Relaxed structures: Hf2Rh6C

One point defect at a time was put into Hf2Rh6C: C vacancy; H interstitial; O interstitial. The perfect cell has 36 atoms. Its lattice was held, and the atoms relaxed.

A neutral C vacancy in Hf2Rh6C (Fm-3m), 36-atom cell, relaxed in r2SCAN:
{"group": "Pm-3m", "cell": {"a": 7.972}, "sites": [["C", "3c", 0, 0.5, 0.5], ["Hf", "8g", 0.2445, 0.2445, 0.2445], ["Rh", "6e", 0, 0, 0.2496], ["Rh", "6f", 0.2541, 0.5, 0.5], ["Rh", "12h", 0, 0.2457, 0.5]]}

A neutral C vacancy in Hf2Rh6C (Fm-3m), 36-atom cell, relaxed in PBEsol:
{"group": "Pm-3m", "cell": {"a": 7.93}, "sites": [["C", "3c", 0, 0.5, 0.5], ["Hf", "8g", 0.2447, 0.2447, 0.2447], ["Rh", "6e", 0, 0, 0.2496], ["Rh", "6f", 0.2543, 0.5, 0.5], ["Rh", "12h", 0, 0.2453, 0.5]]}

A neutral H interstitial in Hf2Rh6C (Fm-3m), 36-atom cell, relaxed in r2SCAN:
{"group": "Cmmm", "cell": {"a": 11.274, "b": 11.274, "c": 7.972}, "sites": [["C", "4g", 0.2486, 0.5, 0], ["C", "4j", 0, 0.2521, 0.5], ["H", "2d", 0, 0, 0.5], ["Hf", "4k", 0, 0, 0.2356], ["Hf", "4l", 0, 0.5, 0.2497], ["Hf", "8m", 0.25, 0.25, 0.2505], ["Rh", "8n", 0, 0.2505, 0.2463], ["Rh", "8o", 0.2496, 0.5, 0.2535], ["Rh", "8p", 0.1229, 0.3732, 0], ["Rh", "8p", 0.1245, 0.1278, 0], ["Rh", "8q", 0.1257, 0.123, 0.5], ["Rh", "8q", 0.1276, 0.3765, 0.5]]}

A neutral H interstitial in Hf2Rh6C (Fm-3m), 36-atom cell, relaxed in PBEsol:
{"group": "Cmmm", "cell": {"a": 11.214, "b": 11.214, "c": 7.93}, "sites": [["C", "4g", 0.2488, 0.5, 0], ["C", "4j", 0, 0.2521, 0.5], ["H", "2d", 0, 0, 0.5], ["Hf", "4k", 0, 0, 0.2359], ["Hf", "4l", 0, 0.5, 0.2498], ["Hf", "8m", 0.25, 0.25, 0.2504], ["Rh", "8n", 0, 0.2505, 0.246], ["Rh", "8o", 0.2497, 0.5, 0.2538], ["Rh", "8p", 0.1228, 0.3731, 0], ["Rh", "8p", 0.1243, 0.128, 0], ["Rh", "8q", 0.1259, 0.1229, 0.5], ["Rh", "8q", 0.1278, 0.3768, 0.5]]}

A neutral O interstitial in Hf2Rh6C (Fm-3m), 36-atom cell, relaxed in r2SCAN:
{"group": "Cmmm", "cell": {"a": 11.274, "b": 11.274, "c": 7.972}, "sites": [["C", "4g", 0.2478, 0.5, 0], ["C", "4j", 0, 0.2464, 0.5], ["Hf", "4k", 0, 0, 0.2385], ["Hf", "4l", 0, 0.5, 0.2505], ["Hf", "8m", 0.25, 0.25, 0.2472], ["O", "2d", 0, 0, 0.5], ["Rh", "8n", 0, 0.2482, 0.2483], ["Rh", "8o", 0.2468, 0.5, 0.2529], ["Rh", "8p", 0.1221, 0.3724, 0], ["Rh", "8p", 0.1238, 0.126, 0], ["Rh", "8q", 0.1236, 0.3769, 0.5], ["Rh", "8q", 0.1415, 0.1291, 0.5]]}

A neutral O interstitial in Hf2Rh6C (Fm-3m), 36-atom cell, relaxed in PBEsol:
{"group": "Cmmm", "cell": {"a": 11.214, "b": 11.214, "c": 7.93}, "sites": [["C", "4g", 0.2479, 0.5, 0], ["C", "4j", 0, 0.246, 0.5], ["Hf", "4k", 0, 0, 0.2386], ["Hf", "4l", 0, 0.5, 0.2504], ["Hf", "8m", 0.25, 0.25, 0.2471], ["O", "2d", 0, 0, 0.5], ["Rh", "8n", 0, 0.2483, 0.2478], ["Rh", "8o", 0.2468, 0.5, 0.2532], ["Rh", "8p", 0.122, 0.3724, 0], ["Rh", "8p", 0.1236, 0.1263, 0], ["Rh", "8q", 0.1239, 0.3769, 0.5], ["Rh", "8q", 0.1413, 0.1287, 0.5]]}
